Relaxed structures from a DFT study of the gas-phase protolysis RhCl(CO)2 + HCOOH → Rh(HCOO)(CO)2 + HCl

They can include metastable forms and fragments. Learned potentials proposed many of the starting structures.

A free molecule (3 C, 1 H, 4 O and 1 Rh atoms, singlet), relaxed in ωB97X-D3(BJ):
9
pbc="F F F"
Rh 0.288 -0.071 0.078
C 1.504 0.561 1.328
O 2.228 0.971 2.105
C 1.535 -1.316 -0.503
O 2.279 -2.09 -0.88
O -1.414 1.132 0.385
C -1.997 0.496 -0.542
H -3.036 0.754 -0.824
O -1.388 -0.436 -1.145

The reactants' complex (3 C, 1 Cl, 2 H, 4 O and 1 Rh atoms, singlet), relaxed in ωB97X-D3(BJ):
11
pbc="F F F"
Rh 0.832 -0.043 0.294
C 1.626 -1.568 -0.441
O 2.097 -2.499 -0.895
C 2.379 0.394 1.193
O 3.32 0.69 1.76
Cl -0.157 1.875 1.221
O -0.944 -0.58 -0.764
C -2.067 -0.086 -0.861
H -2.827 -0.579 -1.492
O -2.496 0.993 -0.291
H -1.762 1.404 0.276
